Relaxed surfaces of PtCs2 (P-3m1)

Miller indices refer to the conventional cell with roughly a = 5.3 Å, c = 6.5 Å. A slab's termination, or an adsorbate's site, needn't be the most stable one. Unless it was free, the lattice is the bulk crystal's, which may come from another functional.

A (0001) slab (6 Cs and 3 Pt atoms), relaxed in r2SCAN:
9
Lattice="5.2678 0 0 -2.6339 4.5621 0 0 0 30.8182" pbc="T T F"
Cs 2.634 1.521 8.182
Pt 0 0 9.694
Cs 0 3.041 11.146
Cs 2.634 1.521 13.934
Pt 0 0 15.409
Cs 0 3.041 16.885
Cs 2.634 1.521 19.673
Pt 0 0 21.124
Cs 0 3.041 22.636
